Relaxed crystal structures

Be2Sn2As3P (C2), relaxed in r2SCAN:
{"group": "C2", "cell": {"a": 12.473, "b": 5.562, "c": 5.561, "beta": 116.28}, "sites": [["Be", "4c", 0.1214, 0, 0.3804], ["Sn", "4c", 0.1241, 0.4876, 0.87], ["As", "2a", 0, 0.7955, 0], ["As", "4c", 0.2499, 0.7439, 0.6952], ["P", "2b", 0, 0.1954, 0.5]]}

BePo (F-43m), relaxed in r2SCAN:
{"group": "F-43m", "cell": {"a": 5.87}, "sites": [["Be", "4a", 0, 0, 0], ["Po", "4c", 0.25, 0.25, 0.25]]}
